Relaxed structures: Fm-3m BaF2(111) on I-42d CuAlS2(110)

7 cells of BaF2(111) on 3 of CuAlS2(110), with [1-21] along [1-10]; the film is strained by +2.9% and −1.0% in the plane and −0.6% along its normal. The learned potential PET-MAD placed the film on the substrate, for up to three pairs of terminations. DFT then relaxed up to 6 Å on each side of the interface, with the rest of the substrate held and the rest of the film rigid, and the same atoms of each slab alone.

The interface (30 Al, 42 Ba, 30 Cu, 84 F and 60 S atoms), relaxed in r2SCAN+rVV10:
246
Lattice="4.3384 6.0726 0 -14.9192 6.0726 0 0 0 51.84" pbc="T T F"
S -7.417 5.329 6.575
S -0.998 5.329 6.575
S -9.498 11.401 6.575
S -3.199 2.352 6.948
S -11.699 8.424 6.948
S -5.279 8.424 6.948
Al -7.75 3.421 7.497
Al -1.33 3.421 7.497
Cu -12.054 6.247 7.486
Cu -5.635 6.247 7.486
Cu 0.784 6.247 7.486
Al -9.831 9.493 7.497
Cu -8.305 5.835 8.596
Cu -1.885 5.835 8.596
Cu -10.386 11.908 8.596
S 0.036 2.184 8.756
Al -4.29 3.019 8.777
Al 2.129 3.019 8.777
S -10.584 5.283 8.848
S -4.165 5.283 8.848
S 2.254 5.283 8.848
S -8.464 8.257 8.756
S -2.045 8.257 8.756
Al -6.371 9.092 8.777
S -3.208 2.269 10.643
Cu -1.04 3.022 10.602
Al -11.686 6.083 10.643
Al -5.267 6.083 10.643
Al 1.153 6.083 10.643
S -11.708 8.342 10.643
S -5.289 8.342 10.643
Cu -9.54 9.095 10.602
Cu -3.121 9.095 10.602
S -7.402 5.323 10.672
S -0.983 5.323 10.672
S -9.483 11.396 10.672
Al 0 0 12.515
S 0.008 2.257 12.54
Cu -4.25 3.036 12.515
Cu 2.169 3.036 12.515
S -10.633 5.333 12.491
S -4.214 5.333 12.491
S 2.205 5.333 12.491
Al -8.5 6.073 12.515
Al -2.081 6.073 12.515
S -8.492 8.33 12.54
S -2.073 8.33 12.54
Cu -6.331 9.109 12.515
S -3.173 2.297 14.406
Al -7.46 3.036 14.381
Al -1.04 3.036 14.381
S -7.452 5.293 14.357
S -1.033 5.293 14.357
Cu -11.71 6.073 14.381
Cu -5.29 6.073 14.381
Cu 1.129 6.073 14.381
S -11.673 8.37 14.406
S -5.254 8.37 14.406
Al -9.54 9.109 14.381
S -9.533 11.366 14.357
Cu 0 0 16.247
S 0.036 2.297 16.222
Al -4.25 3.036 16.247
Al 2.169 3.036 16.247
Cu -8.5 6.073 16.247
Cu -2.081 6.073 16.247
S -8.464 8.37 16.222
S -2.044 8.37 16.222
Al -6.331 9.109 16.247
S -10.661 5.293 16.272
S -4.242 5.293 16.272
S 2.177 5.294 16.272
S -3.202 2.257 18.088
Cu -7.46 3.036 18.113
Cu -1.04 3.036 18.113
S -7.423 5.333 18.137
S -1.004 5.333 18.137
Al -11.71 6.073 18.113
Al -5.29 6.073 18.113
Al 1.129 6.073 18.113
S -11.702 8.33 18.088
S -5.283 8.33 18.088
Cu -9.54 9.109 18.113
S -9.504 11.406 18.137
S -0.014 2.263 19.993
Cu -4.265 3.028 19.986
Cu 2.142 3.03 19.963
S -10.636 5.333 19.982
S -4.213 5.326 19.957
S 2.219 5.32 19.952
Al -14.91 6.08 19.978
Al -8.496 6.06 19.984
Al -2.08 6.078 19.977
S -8.496 8.323 19.993
S -2.096 8.341 20.03
Cu -6.34 9.114 19.975
Al -1.077 3.029 21.841
S -7.419 5.299 21.833
S -0.963 5.295 21.786
S -11.723 8.288 21.829
Al -9.631 9.104 21.785
S -9.469 11.356 21.797
S -3.197 2.254 21.876
Cu -5.207 6.042 21.911
Cu 1.261 6.016 21.922
S -5.278 8.353 21.872
Al -3.141 9.101 21.899
Cu -11.553 5.972 22.033
Cu -8.953 6.146 23.222
Cu 3.91 6.121 23.176
Cu -2.407 6.243 23.192
Al 2.086 3.052 23.6
Al -6.494 9.102 23.607
S -0.033 2.244 23.668
Al -4.284 3.108 23.654
S -8.64 8.375 23.663
S -4.273 5.294 23.844
S -2.099 8.41 23.796
S 2.042 5.239 23.912
S -10.759 5.201 24.067
F -12.128 8.41 25.032
F -5.979 8.315 25.058
F -3.641 2.486 25.156
F -7.359 5.498 26.135
F -0.047 0.267 26.392
F 0.23 4.559 26.626
Ba -1.18 2.526 26.729
Ba -12.54 6.096 26.695
Ba -0.871 6.809 26.75
Ba -8.405 7.652 26.77
Ba -4.297 9.512 26.761
Ba 2.738 4.43 26.889
Ba -4.91 5.346 26.869
F -3.33 7.242 26.853
F -9.474 9.947 27.501
F -2.459 4.652 27.611
F -10.023 5.76 27.573
F 1.562 2.218 27.701
F -6.048 3.175 27.654
F 1.623 6.739 27.697
F -6.066 7.661 27.744
F -1.135 2.556 29.413
F -12.451 6 29.356
F -0.843 6.879 29.393
F -8.495 7.759 29.401
F -4.433 9.565 29.389
F 2.848 4.336 29.49
F -4.846 5.221 29.515
Ba 1.355 2.266 30.302
Ba -6.257 3.12 30.286
Ba -2.286 4.856 30.259
Ba -9.923 5.735 30.29
Ba 1.694 6.627 30.312
Ba -5.911 7.496 30.332
Ba -9.559 10.072 30.283
F -0.097 0.228 31.173
F -3.74 2.831 31.173
F 0.251 4.566 31.173
F -7.383 5.433 31.173
F -3.392 7.168 31.173
F -11.025 8.036 31.173
F -7.035 9.771 31.173
F 1.37 2.281 32.959
F -6.264 3.149 32.959
F -2.273 4.884 32.959
F -9.907 5.751 32.959
F 1.717 6.619 32.959
F -5.916 7.486 32.959
F -9.559 10.089 32.959
Ba -0.087 0.242 33.832
Ba -3.729 2.845 33.832
Ba 0.261 4.58 33.832
Ba -7.372 5.447 33.832
Ba -3.382 7.183 33.832
Ba -11.015 8.05 33.832
Ba -7.025 9.785 33.832
F -1.195 2.541 34.704
F 2.795 4.276 34.704
F -4.838 5.144 34.704
F -12.472 6.011 34.704
F -0.847 6.879 34.704
F -8.481 7.746 34.704
F -4.49 9.482 34.704
F -0.076 0.257 36.49
F -3.719 2.86 36.49
F 0.271 4.595 36.49
F -7.362 5.462 36.49
F -3.372 7.197 36.49
F -11.005 8.065 36.49
F -7.014 9.8 36.49
Ba -1.185 2.556 37.363
Ba 2.806 4.291 37.363
Ba -4.828 5.158 37.363
Ba -12.461 6.026 37.363
Ba -0.837 6.893 37.363
Ba -8.471 7.761 37.363
Ba -4.48 9.496 37.363
F 1.349 2.252 38.235
F -6.284 3.12 38.235
F -2.294 4.855 38.235
F -9.927 5.722 38.235
F 1.697 6.59 38.235
F -5.936 7.457 38.235
F -9.579 10.06 38.235
F -1.175 2.571 40.021
F 2.816 4.306 40.021
F -4.818 5.173 40.021
F -12.451 6.04 40.021
F -0.827 6.908 40.021
F -8.46 7.776 40.021
F -4.47 9.511 40.021
Ba 1.355 2.268 40.905
Ba -6.278 3.136 40.905
Ba -2.288 4.87 40.905
Ba -9.921 5.738 40.905
Ba 1.703 6.606 40.905
Ba -5.931 7.473 40.905
Ba -9.573 10.076 40.905
F -0.102 0.222 41.797
F -3.745 2.824 41.797
F 0.246 4.559 41.797
F -7.388 5.426 41.797
F -3.397 7.162 41.797
F -11.031 8.029 41.797
F -7.04 9.764 41.797
F 1.366 2.275 43.54
F -6.268 3.143 43.54
F -2.277 4.878 43.54
F -9.911 5.745 43.54
F 1.713 6.613 43.54
F -5.92 7.481 43.54
F -9.563 10.083 43.54
Ba -0.089 0.238 44.43
Ba -3.732 2.841 44.43
Ba 0.258 4.576 44.43
Ba -7.375 5.443 44.43
Ba -3.384 7.178 44.43
Ba -11.018 8.046 44.43
Ba -7.027 9.781 44.43
F -1.196 2.54 45.23
F 2.794 4.275 45.23
F -4.839 5.143 45.23
F -12.473 6.01 45.23
F -0.849 6.878 45.23
F -8.482 7.745 45.23
F -4.492 9.48 45.23

The strained slab of Fm-3m BaF2(111) alone (42 Ba and 84 F atoms), relaxed in r2SCAN+rVV10:
126
Lattice="4.3384 6.0726 0 -14.9192 6.0726 0 0 0 33.6" pbc="T T F"
F -0.062 0.229 7.168
F -3.706 2.833 7.171
F 0.285 4.568 7.168
F -7.348 5.437 7.169
F -3.358 7.171 7.169
F -10.988 8.035 7.17
F -7.001 9.772 7.168
Ba -1.169 2.533 7.968
Ba 2.823 4.266 7.967
Ba -4.811 5.136 7.968
Ba -12.446 6.003 7.966
Ba -0.82 6.871 7.968
Ba -8.452 7.739 7.965
Ba -4.464 9.475 7.97
F 1.365 2.227 8.857
F -6.269 3.097 8.858
F -2.276 4.831 8.857
F -9.911 5.699 8.857
F 1.715 6.565 8.857
F -5.92 7.434 8.857
F -9.563 10.036 8.857
F -1.158 2.547 10.599
F 2.833 4.282 10.598
F -4.801 5.15 10.599
F -12.434 6.017 10.599
F -0.81 6.885 10.599
F -8.443 7.753 10.598
F -4.453 9.488 10.6
Ba 1.373 2.239 11.493
Ba -6.26 3.107 11.493
Ba -2.27 4.842 11.492
Ba -9.904 5.71 11.492
Ba 1.721 6.576 11.492
Ba -5.913 7.444 11.493
Ba -9.555 10.046 11.492
F -0.085 0.197 12.375
F -3.728 2.8 12.375
F 0.263 4.535 12.375
F -7.37 5.402 12.375
F -3.38 7.137 12.375
F -11.013 8.005 12.375
F -7.023 9.74 12.375
F 1.382 2.251 14.161
F -6.252 3.118 14.161
F -2.261 4.853 14.161
F -9.894 5.721 14.161
F 1.73 6.588 14.161
F -5.904 7.456 14.161
F -9.547 10.058 14.161
Ba -0.074 0.212 15.034
Ba -3.717 2.814 15.034
Ba 0.273 4.549 15.034
Ba -7.36 5.417 15.034
Ba -3.37 7.152 15.034
Ba -11.003 8.019 15.034
Ba -7.013 9.754 15.034
F -1.183 2.511 15.906
F 2.808 4.246 15.906
F -4.826 5.113 15.906
F -12.459 5.981 15.906
F -0.835 6.848 15.906
F -8.469 7.716 15.906
F -4.478 9.451 15.906
F -0.064 0.226 17.692
F -3.707 2.829 17.692
F 0.284 4.564 17.692
F -7.35 5.431 17.692
F -3.359 7.167 17.692
F -10.993 8.034 17.692
F -7.002 9.769 17.692
Ba -1.173 2.525 18.565
Ba 2.818 4.26 18.565
Ba -4.816 5.128 18.565
Ba -12.449 5.995 18.565
Ba -0.825 6.863 18.565
Ba -8.459 7.73 18.565
Ba -4.468 9.465 18.565
F 1.362 2.221 19.437
F -6.272 3.089 19.437
F -2.281 4.824 19.437
F -9.915 5.692 19.437
F 1.709 6.559 19.437
F -5.924 7.427 19.437
F -9.567 10.029 19.437
F -1.163 2.54 21.223
F 2.828 4.275 21.223
F -4.805 5.142 21.223
F -12.439 6.01 21.223
F -0.815 6.877 21.223
F -8.448 7.745 21.223
F -4.458 9.48 21.223
Ba 1.367 2.237 22.107
Ba -6.266 3.105 22.107
Ba -2.275 4.84 22.107
Ba -9.909 5.707 22.107
Ba 1.715 6.575 22.107
Ba -5.918 7.442 22.107
Ba -9.561 10.045 22.107
F -0.09 0.191 23
F -3.733 2.793 23
F 0.258 4.528 23
F -7.376 5.396 23
F -3.385 7.131 23
F -11.019 7.998 23
F -7.028 9.733 23
F 1.378 2.245 24.743
F -6.256 3.112 24.743
F -2.265 4.847 24.743
F -9.898 5.715 24.743
F 1.726 6.582 24.743
F -5.908 7.45 24.743
F -9.551 10.052 24.743
Ba -0.077 0.208 25.633
Ba -3.72 2.81 25.633
Ba 0.271 4.545 25.633
Ba -7.363 5.413 25.633
Ba -3.372 7.148 25.633
Ba -11.006 8.015 25.633
Ba -7.015 9.75 25.633
F -1.184 2.509 26.433
F 2.806 4.244 26.433
F -4.827 5.112 26.433
F -12.461 5.979 26.433
F -0.837 6.847 26.433
F -8.47 7.715 26.433
F -4.479 9.45 26.433
